Orthorhombic SrCoN2 from first principles

This crystal was derived from SrFeN2 (Cmce; itself a constructed crystal) by replacing Fe by Co.

The geometry is from r2SCAN (VASP, 520 eV cutoff) under symmetry constraints. Values from PBEsol (VASP), the machine-learned potential PET-OMat-S and optPBE-vdW (VASP) follow a separate relaxation.

Computing times, on virtual CPUs of a shared Intel Xeon server
Method | k-points | One run
r2SCAN (VASP) | 7×7×5 | not given
PBEsol (VASP) | 7×7×5 | not given
optPBE-vdW (VASP) | 7×7×5 | not given
HSE06 (VASP) | 4×4×3 | not given
PET-OMat-S | n/a | under 1 s on 1 CPU
PBEsol+DMFT (w2dynamics) | 8×8×4 | 10 min on 8 CPUs
One run is the wall time to compute the 16-atom cell from scratch, at fixed geometry with those k-points, plus any analysis of its bands, orbitals and charges, which differs between methods. DMFT's k-points and times are for primitive cells, which can have fewer atoms, and one run covers its bands and all the iterations of its loop.

The properties listed below are for a state with no moment on Co. optPBE-vdW is a nonlocal van der Waals functional whose exchange was fitted to molecular dimers.

The crystal is orthorhombic (Cmce). Its primitive cell in POSCAR format:
SrCoN2
1.0
2.7519 -5.5063 0
2.7519 5.5063 0
0 0 7.319
N Co Sr
8 4 4
Direct
0.8733 0.6267 0.25
0.1267 0.3733 0.75
0.6267 0.8733 0.75
0.3733 0.1267 0.25
0.8909 0.1091 0.4022
0.1091 0.8909 0.5978
0.6091 0.3909 0.9022
0.3909 0.6091 0.0979
0.939 0.061 0.6363
0.061 0.939 0.3637
0.561 0.439 0.1363
0.439 0.561 0.8637
0.8346 0.1654 0.0686
0.1654 0.8346 0.9314
0.6654 0.3346 0.5686
0.3346 0.6654 0.4314

Co has 4 N at 1.75 to 1.89 Å.

At 0 K, PET-OMat-S finds no imaginary vibration in a supercell of 64 atoms.

Method | Formation energy (eV/atom) | Volume per atom (Å³) | Bulk modulus (GPa)
r2SCAN | −0.396 | 13.86 | n/a
PBEsol | −0.420 | 13.54 | n/a
PET-OMat-S | −0.354 | 14.13 | 87
optPBE-vdW | −0.428 | 14.19 | n/a

It has no band gap in r2SCAN. Dynamical mean-field theory (PBEsol+DMFT in w2dynamics; U = 8.1 eV and J = 0.88 eV on Co d; a static U of 6 eV on N p) describes the paramagnet at 600 K. Such results depend on U and J, and some true Mott insulators stay metals. The paramagnet is a Fermi liquid. It has a mass enhancement of 1.3 and no large unscreened d moment.